Relaxed structures from a DFT study of these cases:
- tricarbonyl(2,3-dimethylbutadiene)ruthenium adsorbed on a full inhibitor layer of trimethoxy(propyl)silane (bound by Si(nPr)(OMe)3 → SiC6H15O3* + ½ H2; 1.9 per nm²) on bare Ru(0001)
- the reaction Ru(dmbd)(CO)3 → C9H9O3Ru* + H* (by C-H scission; Ru(dmbd)(CO)3 = tricarbonyl(2,3-dimethylbutadiene)ruthenium) at a full inhibitor layer of trimethoxy(propyl)silane (bound by Si(nPr)(OMe)3 → SiC6H15O3* + ½ H2; 1.9 per nm²) on bare Ru(0001)
- the reaction [C6H15O3Si]* + Ru(dmbd)(CO)3 → [C6H15O3Si]Ru(dmbd)(CO)2* + CO (Ru(dmbd)(CO)3 = tricarbonyl(2,3-dimethylbutadiene)ruthenium) at a full inhibitor layer of trimethoxy(propyl)silane (bound by Si(nPr)(OMe)3 → SiC6H15O3* + ½ H2; 1.9 per nm²) on bare Ru(0001)
- the reaction Ru(dmbd)(CO)3 → Ru(dmbd)(CO)2* + CO* (Ru(dmbd)(CO)3 = tricarbonyl(2,3-dimethylbutadiene)ruthenium) at a full inhibitor layer of trimethoxy(propyl)silane (bound by Si(nPr)(OMe)3 → SiC6H15O3* + ½ H2; 1.9 per nm²) on bare Ru(0001)
- the reaction Ru(dmbd)(CO)3 → Ru(dmbd)(CO)2* + CO* (Ru(dmbd)(CO)3 = tricarbonyl(2,3-dimethylbutadiene)ruthenium) at a full inhibitor layer of trimethoxy(propyl)silane (bound by Si(nPr)(OMe)3 → SiC6H15O3* + ½ H2; 1.9 per nm²), less one molecule per cell, on bare Ru(0001)

They can include metastable forms and reference structures, such as a clean host or a free molecule. Learned potentials proposed many of the starting structures, and made any amorphous part.

A slab (C21H40O9Ru101Si2), relaxed in r2SCAN+rVV10 with the first 50 atoms held:
173
Lattice="13.485 0 0 -6.7425 11.6784 0 0 0 25" pbc="T T F"
Ru 0 1.557 6
Ru 2.697 1.557 6
Ru 5.394 1.557 6
Ru 8.091 1.557 6
Ru 10.788 1.557 6
Ru -1.349 3.893 6
Ru 1.348 3.893 6
Ru 4.045 3.893 6
Ru 6.742 3.893 6
Ru 9.439 3.893 6
Ru -2.697 6.229 6
Ru 0 6.229 6
Ru 2.697 6.229 6
Ru 5.394 6.229 6
Ru 8.091 6.229 6
Ru -4.046 8.564 6
Ru -1.349 8.564 6
Ru 1.348 8.564 6
Ru 4.045 8.564 6
Ru 6.742 8.564 6
Ru -5.394 10.9 6
Ru -2.697 10.9 6
Ru 0 10.9 6
Ru 2.697 10.9 6
Ru 5.394 10.9 6
Ru 1.348 0.779 8.126
Ru 4.045 0.779 8.126
Ru 6.742 0.779 8.126
Ru 9.439 0.779 8.126
Ru 12.136 0.779 8.126
Ru 0 3.114 8.126
Ru 2.697 3.114 8.126
Ru 5.394 3.114 8.126
Ru 8.091 3.114 8.126
Ru 10.788 3.114 8.126
Ru -1.349 5.45 8.126
Ru 1.348 5.45 8.126
Ru 4.045 5.45 8.126
Ru 6.742 5.45 8.126
Ru 9.439 5.45 8.126
Ru -2.697 7.786 8.126
Ru 0 7.786 8.126
Ru 2.697 7.786 8.126
Ru 5.394 7.786 8.126
Ru 8.091 7.786 8.126
Ru -4.046 10.121 8.126
Ru -1.349 10.121 8.126
Ru 1.348 10.121 8.126
Ru 4.045 10.121 8.126
Ru 6.742 10.121 8.126
Ru 10.789 1.559 10.249
Ru -1.345 3.894 10.247
Ru -2.693 6.215 10.246
Ru 5.395 6.231 10.245
Ru 8.084 6.216 10.232
Ru -4.033 8.575 10.249
Ru -1.35 8.57 10.243
Ru 4.037 8.563 10.247
Ru 6.729 8.566 10.228
Ru -5.397 10.909 10.235
Ru 5.396 10.901 10.239
Ru 5.395 1.546 10.256
Ru -0.003 1.557 10.257
Ru 2.69 1.551 10.253
Ru 8.085 1.558 10.268
Ru 1.348 3.9 10.259
Ru 4.04 3.888 10.254
Ru 6.741 3.899 10.25
Ru 9.45 3.893 10.254
Ru 0.002 6.223 10.252
Ru 2.699 6.232 10.26
Ru 1.345 8.564 10.256
Ru -2.695 10.904 10.257
Ru -0.008 10.909 10.258
Ru 2.68 10.91 10.266
Ru 1.315 0.77 12.291
Ru 9.467 0.811 12.328
Ru 12.154 0.793 12.273
Ru 0.009 3.092 12.333
Ru 2.725 3.087 12.277
Ru 5.364 3.135 12.306
Ru 8.102 3.124 12.289
Ru 10.795 3.108 12.267
Ru 9.431 5.432 12.316
Ru -1.363 5.464 12.341
Ru 1.381 5.468 12.341
Ru 4.064 5.453 12.289
Ru 6.687 5.458 12.314
Ru -2.68 7.78 12.273
Ru 0 7.808 12.275
Ru 2.697 7.771 12.279
Ru 8.142 7.801 12.304
Ru -1.345 10.104 12.349
Ru 1.322 10.097 12.336
Ru 4.034 10.141 12.292
Ru 4.012 0.817 12.37
Ru 6.736 0.827 12.363
Ru 5.364 7.772 12.391
Ru -4.109 10.111 12.375
Ru 6.755 10.106 12.39
C -2.757 10.871 13.705
C 5.426 9.294 13.908
C 8.182 6.767 14.03
O 4.453 9.927 14.401
O 9.533 0.767 14.545
C 6.656 0.954 14.531
H 5.622 2.874 14.52
H 8.211 3.3 14.46
C -1.489 5.615 14.502
O 8.884 5.85 14.456
H -2.558 7.507 14.472
H -0.804 7.674 14.524
O -0.02 3.16 14.582
O 1.369 5.501 14.618
Ru 7.044 8.282 14.621
O 1.329 10.184 14.571
H 5.821 0.291 14.758
H 0.507 1.195 14.806
H -2.387 5.053 14.79
H 11.553 0.698 14.913
H 3.24 6.279 14.924
C -1.636 7.071 14.932
H 2.629 8.618 14.916
O -2.718 10.87 14.916
Si 8.131 0.085 15.11
C 6.367 2.321 15.144
H 10.786 2.299 15.108
Si -0.026 4.748 15.117
H 1.817 2.337 15.164
C 10.667 1.225 15.282
C 0.744 2.155 15.273
H 3.106 4.544 15.265
H 0.911 8.304 15.297
C 1.715 9.038 15.342
C 7.571 3.213 15.365
C 2.6 5.508 15.362
H 7.289 4.231 15.632
H -4.084 9.298 15.818
H 5.84 2.191 16.101
H 8.229 2.813 16.145
C -4.902 8.644 16.097
H 5.522 6.442 16.2
H -5.353 11.227 16.222
H 10.523 1.018 16.344
H 0.467 2.137 16.328
C 6.419 7.048 16.295
H 2.387 5.725 16.41
C -1.722 7.344 16.433
H 1.905 9.336 16.374
H 6.362 11.167 16.355
H 8.878 7.685 16.507
C 7.374 9.265 16.531
H 7.298 6.491 16.604
H -1.918 8.402 16.62
O 8.371 0.029 16.735
O 0.19 4.653 16.745
C 6.238 8.409 16.679
C -6.189 10.748 16.732
H 4.113 8.251 16.779
H 4.679 9.921 16.816
H -2.529 6.762 16.885
H -0.788 7.068 16.928
C 4.905 8.907 17.141
H -0.389 11.27 17.111
H -1.823 4.263 17.166
C -0.832 4.219 17.63
C 0.55 11.479 17.636
H -6.116 10.989 17.799
H -0.64 3.19 17.951
H 4.88 8.883 18.236
H 7.152 0.684 18.263
H 0.791 10.627 18.276
H -0.835 4.864 18.509

A slab (C21H40O9Ru101Si2), relaxed in r2SCAN+rVV10 with the first 50 atoms held:
173
Lattice="13.485 0 0 -6.7425 11.6784 0 0 0 25" pbc="T T F"
Ru 0 1.557 6
Ru 2.697 1.557 6
Ru 5.394 1.557 6
Ru 8.091 1.557 6
Ru 10.788 1.557 6
Ru -1.349 3.893 6
Ru 1.348 3.893 6
Ru 4.045 3.893 6
Ru 6.742 3.893 6
Ru 9.439 3.893 6
Ru -2.697 6.229 6
Ru 0 6.229 6
Ru 2.697 6.229 6
Ru 5.394 6.229 6
Ru 8.091 6.229 6
Ru -4.046 8.564 6
Ru -1.349 8.564 6
Ru 1.348 8.564 6
Ru 4.045 8.564 6
Ru 6.742 8.564 6
Ru -5.394 10.9 6
Ru -2.697 10.9 6
Ru 0 10.9 6
Ru 2.697 10.9 6
Ru 5.394 10.9 6
Ru 1.348 0.779 8.126
Ru 4.045 0.779 8.126
Ru 6.742 0.779 8.126
Ru 9.439 0.779 8.126
Ru 12.136 0.779 8.126
Ru 0 3.114 8.126
Ru 2.697 3.114 8.126
Ru 5.394 3.114 8.126
Ru 8.091 3.114 8.126
Ru 10.788 3.114 8.126
Ru -1.349 5.45 8.126
Ru 1.348 5.45 8.126
Ru 4.045 5.45 8.126
Ru 6.742 5.45 8.126
Ru 9.439 5.45 8.126
Ru -2.697 7.786 8.126
Ru 0 7.786 8.126
Ru 2.697 7.786 8.126
Ru 5.394 7.786 8.126
Ru 8.091 7.786 8.126
Ru -4.046 10.121 8.126
Ru -1.349 10.121 8.126
Ru 1.348 10.121 8.126
Ru 4.045 10.121 8.126
Ru 6.742 10.121 8.126
Ru 2.696 1.56 10.243
Ru 5.401 1.553 10.238
Ru 4.04 3.897 10.248
Ru 6.755 3.888 10.248
Ru -2.689 6.222 10.241
Ru 5.401 6.215 10.23
Ru 4.03 8.564 10.228
Ru 6.733 8.563 10.224
Ru -5.39 10.898 10.235
Ru -2.69 10.895 10.238
Ru 0.006 10.907 10.244
Ru 5.389 10.897 10.242
Ru -0.007 1.557 10.264
Ru 8.09 1.555 10.253
Ru 10.791 1.555 10.274
Ru -1.344 3.896 10.251
Ru 1.344 3.889 10.261
Ru 9.447 3.896 10.256
Ru -0.002 6.218 10.265
Ru 2.701 6.235 10.261
Ru 8.08 6.244 10.285
Ru -4.076 8.553 10.264
Ru -1.343 8.568 10.255
Ru 1.349 8.562 10.267
Ru 2.703 10.906 10.279
Ru 1.39 0.779 12.277
Ru 4.009 0.774 12.276
Ru 6.694 0.803 12.335
Ru 12.137 0.785 12.33
Ru 0.009 3.096 12.331
Ru 2.72 3.085 12.267
Ru 5.365 3.096 12.29
Ru 8.12 3.14 12.276
Ru 10.769 3.138 12.285
Ru 1.397 5.441 12.343
Ru 4.036 5.445 12.274
Ru 6.75 5.387 12.34
Ru 9.443 5.408 12.29
Ru -2.695 7.818 12.263
Ru 0.017 7.792 12.291
Ru 2.702 7.792 12.284
Ru -1.368 10.122 12.27
Ru 1.359 10.109 12.342
Ru 6.817 10.103 12.324
Ru -4.018 10.157 12.281
Ru 9.421 0.829 12.351
Ru -1.361 5.474 12.369
Ru 5.367 7.769 12.37
Ru 4.032 10.06 12.369
Ru 8.166 7.812 12.48
C 5.464 10.659 13.731
C 5.978 6.856 13.987
H 5.205 2.756 14.328
O 12.131 0.025 14.429
O 6.005 5.709 14.444
H -1.723 7.885 14.411
C 6.291 0.829 14.473
C -1.294 5.751 14.532
H -3.71 6.893 14.469
H -0.01 7.506 14.524
C -4.358 7.78 14.465
H -3.741 8.683 14.538
H 5.543 0.031 14.614
O 9.276 0.888 14.611
O -0.034 3.101 14.589
O 1.476 5.36 14.618
O 1.232 10.237 14.593
Ru 6.439 8.716 14.661
H 0.621 1.165 14.761
H -2.263 5.422 14.932
C -1.013 7.21 14.914
H 2.147 8.419 14.872
H -4.895 10.337 14.937
H 7.543 3.355 14.986
H 3.267 6.276 15.013
Si 7.859 0.156 15.091
H 11.052 1.763 15.133
C 5.769 2.134 15.082
H 9.655 2.872 15.098
H 3.307 4.502 15.111
Si 0.049 4.687 15.122
H 1.853 2.394 15.162
C 0.798 2.123 15.253
C 2.716 5.394 15.344
C 2.149 9.409 15.335
H 3.151 9.832 15.274
C 9.999 1.872 15.377
H 8.236 5.551 15.524
C 8.215 7.687 15.626
C 6.8 3.039 15.729
C -5.62 10.097 15.708
H 4.969 1.905 15.802
C 5.162 8.5 15.963
H 6.335 3.946 16.111
H -6.048 10.95 16.222
H 0.511 2.053 16.303
C 8.14 6.334 16.276
H 9.831 1.691 16.439
H 2.511 5.453 16.413
C -1.061 7.57 16.398
C 7.855 8.853 16.37
H 1.831 9.342 16.376
H 7.318 2.536 16.55
H -0.918 8.645 16.53
O 8.045 0.135 16.726
O 0.247 4.558 16.752
H 7.211 6.164 16.817
H -2.041 7.311 16.811
O 4.374 8.234 16.774
H 8.974 6.228 16.983
H -0.296 7.043 16.973
H -1.309 3.231 17.189
H 6.038 0.245 17.285
C -0.823 4.132 17.583
C 0.25 11.508 17.624
H -1.578 4.918 17.679
H 0.137 10.425 17.738
C 7.425 8.768 17.807
H 6.857 7.87 18.039
H 6.827 9.637 18.083
H 8.322 8.766 18.436
H 7.236 0.256 18.597
H -0.419 3.906 18.57

A slab (C21H40O9Ru101Si2), relaxed in r2SCAN+rVV10 with the first 50 atoms held:
173
Lattice="13.485 0 0 -6.7425 11.6784 0 0 0 25" pbc="T T F"
Ru 0 1.557 6
Ru 2.697 1.557 6
Ru 5.394 1.557 6
Ru 8.091 1.557 6
Ru 10.788 1.557 6
Ru -1.349 3.893 6
Ru 1.348 3.893 6
Ru 4.045 3.893 6
Ru 6.742 3.893 6
Ru 9.439 3.893 6
Ru -2.697 6.229 6
Ru 0 6.229 6
Ru 2.697 6.229 6
Ru 5.394 6.229 6
Ru 8.091 6.229 6
Ru -4.046 8.564 6
Ru -1.349 8.564 6
Ru 1.348 8.564 6
Ru 4.045 8.564 6
Ru 6.742 8.564 6
Ru -5.394 10.9 6
Ru -2.697 10.9 6
Ru 0 10.9 6
Ru 2.697 10.9 6
Ru 5.394 10.9 6
Ru 1.348 0.779 8.126
Ru 4.045 0.779 8.126
Ru 6.742 0.779 8.126
Ru 9.439 0.779 8.126
Ru 12.136 0.779 8.126
Ru 0 3.114 8.126
Ru 2.697 3.114 8.126
Ru 5.394 3.114 8.126
Ru 8.091 3.114 8.126
Ru 10.788 3.114 8.126
Ru -1.349 5.45 8.126
Ru 1.348 5.45 8.126
Ru 4.045 5.45 8.126
Ru 6.742 5.45 8.126
Ru 9.439 5.45 8.126
Ru -2.697 7.786 8.126
Ru 0 7.786 8.126
Ru 2.697 7.786 8.126
Ru 5.394 7.786 8.126
Ru 8.091 7.786 8.126
Ru -4.046 10.121 8.126
Ru -1.349 10.121 8.126
Ru 1.348 10.121 8.126
Ru 4.045 10.121 8.126
Ru 6.742 10.121 8.126
Ru -0.001 1.55 10.236
Ru 2.704 1.56 10.247
Ru 5.401 1.551 10.243
Ru -1.348 3.896 10.25
Ru 4.045 3.896 10.25
Ru 6.741 3.896 10.248
Ru -2.687 6.218 10.243
Ru 8.088 6.227 10.237
Ru -4.058 8.57 10.25
Ru -2.696 10.899 10.244
Ru 5.392 10.916 10.22
Ru 8.084 1.558 10.25
Ru 10.789 1.556 10.257
Ru 1.349 3.898 10.256
Ru 9.446 3.897 10.257
Ru 0.003 6.215 10.267
Ru 2.7 6.233 10.254
Ru 5.399 6.228 10.25
Ru -1.351 8.565 10.252
Ru 1.349 8.561 10.258
Ru 4.045 8.56 10.266
Ru 6.742 8.579 10.274
Ru -5.404 10.896 10.286
Ru 0.001 10.901 10.253
Ru 2.687 10.905 10.284
Ru 1.389 0.803 12.289
Ru 4.02 0.788 12.276
Ru 6.705 0.804 12.346
Ru 9.421 0.831 12.342
Ru 12.135 0.828 12.329
Ru 0.001 3.081 12.326
Ru 2.724 3.089 12.269
Ru 5.37 3.129 12.303
Ru 10.785 3.119 12.287
Ru 8.099 3.153 12.282
Ru 1.411 5.444 12.345
Ru 6.738 5.435 12.292
Ru 9.426 5.407 12.278
Ru 4.085 5.46 12.292
Ru 5.382 7.739 12.309
Ru -2.702 7.792 12.252
Ru 0.007 7.789 12.291
Ru 2.713 7.764 12.284
Ru 8.073 7.795 12.315
Ru -1.355 10.122 12.271
Ru 1.338 10.097 12.342
Ru 3.996 10.074 12.318
Ru -1.354 5.473 12.382
Ru -4.067 10.129 12.361
Ru 6.793 10.087 12.441
C 5.357 10.969 13.598
H -3.378 7.353 14.218
H 5.308 2.718 14.441
H -2.773 9.468 14.356
C 6.405 0.82 14.501
H 0.098 7.467 14.535
H -1.6 7.887 14.518
O 4.643 10.574 14.531
O 9.32 0.883 14.585
O 0.012 3.087 14.575
O 1.517 5.337 14.623
C -1.235 5.749 14.553
O 1.319 10.178 14.598
H 5.611 0.074 14.662
H 0.695 1.163 14.708
H 7.816 3.265 14.724
H 8.756 6.248 14.687
C 9.145 7.267 14.743
H 2.144 8.308 14.8
Ru 7.841 9.087 14.823
H -2.215 5.458 14.95
H 3.347 6.192 14.988
C -0.888 7.187 14.968
C -3.524 9.922 15.012
Si 7.958 0.092 15.103
C 5.987 2.155 15.132
H 1.925 2.397 15.072
H 10.199 2.687 15.053
Si 0.09 4.661 15.128
H 11.249 1.25 15.2
C 0.875 2.12 15.205
H 3.311 4.426 15.158
C 6.278 8.114 15.165
H -3.351 10.984 15.164
C 10.248 1.64 15.376
C 2.757 5.35 15.351
C 2.048 9.218 15.401
C 7.111 3.09 15.552
O 5.376 7.523 15.582
H 3.039 9.59 15.647
H 6.716 4.069 15.834
C 7.079 10.49 15.8
H 5.339 1.968 16.002
C -4.363 7.849 16.072
C -3.938 9.201 16.197
H 0.627 2.036 16.263
H 1.476 9.005 16.305
H 9.983 1.549 16.43
H 7.679 2.685 16.396
H 2.548 5.456 16.417
C -0.852 7.497 16.467
H -0.785 8.577 16.629
O 6.668 11.241 16.574
O 8.142 0.066 16.737
O 0.297 4.509 16.756
H 8.016 6.215 16.891
H -1.776 7.15 16.938
H -0.013 7.014 16.971
H -0.626 11.37 17.101
C 8.651 7.03 17.238
H -1.035 3.031 17.384
H -3.971 10.979 17.391
H -1.654 4.696 17.465
C -3.916 9.899 17.527
C -0.762 4.072 17.593
C 0.343 11.396 17.615
H 9.504 6.582 17.76
H 8.087 7.615 17.965
H -2.972 9.677 18.035
H 0.53 10.409 18.05
H -4.73 9.596 18.185
H 7.033 0.451 18.423
H -0.429 4.143 18.629

A slab (C21H40O9Ru101Si2), relaxed in r2SCAN+rVV10 with the first 50 atoms held:
173
Lattice="13.485 0 0 -6.7425 11.6784 0 0 0 25" pbc="T T F"
Ru 0 1.557 6
Ru 2.697 1.557 6
Ru 5.394 1.557 6
Ru 8.091 1.557 6
Ru 10.788 1.557 6
Ru -1.349 3.893 6
Ru 1.348 3.893 6
Ru 4.045 3.893 6
Ru 6.742 3.893 6
Ru 9.439 3.893 6
Ru -2.697 6.229 6
Ru 0 6.229 6
Ru 2.697 6.229 6
Ru 5.394 6.229 6
Ru 8.091 6.229 6
Ru -4.046 8.564 6
Ru -1.349 8.564 6
Ru 1.348 8.564 6
Ru 4.045 8.564 6
Ru 6.742 8.564 6
Ru -5.394 10.9 6
Ru -2.697 10.9 6
Ru 0 10.9 6
Ru 2.697 10.9 6
Ru 5.394 10.9 6
Ru 1.348 0.779 8.126
Ru 4.045 0.779 8.126
Ru 6.742 0.779 8.126
Ru 9.439 0.779 8.126
Ru 12.136 0.779 8.126
Ru 0 3.114 8.126
Ru 2.697 3.114 8.126
Ru 5.394 3.114 8.126
Ru 8.091 3.114 8.126
Ru 10.788 3.114 8.126
Ru -1.349 5.45 8.126
Ru 1.348 5.45 8.126
Ru 4.045 5.45 8.126
Ru 6.742 5.45 8.126
Ru 9.439 5.45 8.126
Ru -2.697 7.786 8.126
Ru 0 7.786 8.126
Ru 2.697 7.786 8.126
Ru 5.394 7.786 8.126
Ru 8.091 7.786 8.126
Ru -4.046 10.121 8.126
Ru -1.349 10.121 8.126
Ru 1.348 10.121 8.126
Ru 4.045 10.121 8.126
Ru 6.742 10.121 8.126
Ru 5.398 1.549 10.249
Ru 2.702 1.551 10.249
Ru 10.779 1.567 10.228
Ru 6.743 3.895 10.249
Ru 5.402 6.225 10.248
Ru 8.09 6.215 10.224
Ru -4.043 8.572 10.239
Ru -1.353 8.575 10.248
Ru 6.735 8.574 10.185
Ru -5.397 10.885 10.245
Ru -2.707 10.889 10.244
Ru 5.396 10.904 10.247
Ru 0.003 1.551 10.252
Ru 8.092 1.557 10.259
Ru -1.345 3.889 10.257
Ru 1.352 3.904 10.259
Ru 4.043 3.895 10.253
Ru 9.452 3.896 10.262
Ru -2.689 6.219 10.261
Ru 0.006 6.218 10.258
Ru 2.702 6.233 10.252
Ru 1.352 8.562 10.263
Ru 4.049 8.57 10.255
Ru 0.006 10.906 10.257
Ru 2.694 10.907 10.278
Ru 1.378 0.781 12.295
Ru 4.027 0.788 12.279
Ru 6.714 0.82 12.335
Ru 9.466 0.797 12.346
Ru 12.154 0.776 12.327
Ru 0.03 3.089 12.339
Ru 2.728 3.099 12.271
Ru 5.368 3.13 12.306
Ru 8.101 3.138 12.283
Ru 10.802 3.104 12.284
Ru 6.718 5.449 12.281
Ru 9.424 5.431 12.328
Ru 1.407 5.474 12.342
Ru 4.087 5.468 12.289
Ru -2.666 7.813 12.281
Ru -0.005 7.797 12.279
Ru 2.754 7.802 12.282
Ru 5.374 7.794 12.286
Ru 8.085 7.801 12.309
Ru -1.354 10.122 12.278
Ru 1.348 10.102 12.343
Ru 4.059 10.088 12.303
Ru -1.345 5.461 12.355
Ru 6.757 10.085 12.436
Ru -4.039 10.13 12.612
C 6.299 11.47 13.839
C 8.722 7.147 14.098
H 5.372 2.867 14.389
H -0.419 7.644 14.383
C 6.426 0.936 14.474
H 7.956 3.305 14.548
C -1.331 5.665 14.514
O 9.12 6.067 14.521
H -2.181 7.664 14.544
C -3.678 10.318 14.505
O 9.378 0.794 14.608
O 0.217 3.157 14.617
O 1.476 5.542 14.624
O 1.202 10.221 14.596
H 5.598 0.24 14.669
Ru 8.157 8.897 14.695
H 1.329 1.427 14.838
H 2.286 2.923 14.875
H -2.267 5.224 14.871
C -1.272 7.143 14.906
H 10.193 2.651 15.027
O 6.417 11.642 15.02
Si 7.93 0.14 15.101
C 6.078 2.304 15.062
Si 0.104 4.751 15.125
H 3.407 4.91 15.061
H 3.131 6.657 15.11
H 1.422 8.251 15.105
H 2.931 9.185 15.092
H 11.279 1.252 15.248
C 1.346 2.453 15.192
H 5.819 7.311 15.204
O -3 10.816 15.349
C 10.264 1.617 15.387
C 7.247 3.213 15.394
C 2.699 5.688 15.364
C 1.873 9.208 15.363
H 6.92 4.229 15.621
H 4.884 9.623 15.585
C 6.722 7.599 15.741
H 5.461 2.172 15.964
H 7.29 6.763 16.135
H 7.821 2.831 16.245
H 1.27 2.466 16.28
H 9.975 1.564 16.438
H 2.487 5.62 16.432
C -1.121 7.489 16.388
C 6.7 8.858 16.399
H 1.76 9.411 16.43
H -1.17 8.573 16.528
C -4.407 8.513 16.631
C 5.389 9.566 16.551
O 8.084 0.122 16.737
O 0.292 4.665 16.759
H -0.172 7.128 16.789
H 9.019 7.443 16.799
H -3.434 8.949 16.817
C 7.953 9.356 16.869
H 5.476 10.573 16.946
H -1.926 7.033 16.968
H -0.709 11.481 17.037
H 4.759 8.974 17.223
H -6.101 11.422 17.169
H -0.801 2.972 17.297
H -4.373 11.082 17.342
H -1.669 4.518 17.449
C -5.375 10.695 17.526
C -0.694 4.031 17.562
C 0.234 11.536 17.591
H 0.391 10.587 18.11
H 6.903 0.654 18.334
H -0.383 4.103 18.603
H -5.497 10.583 18.609
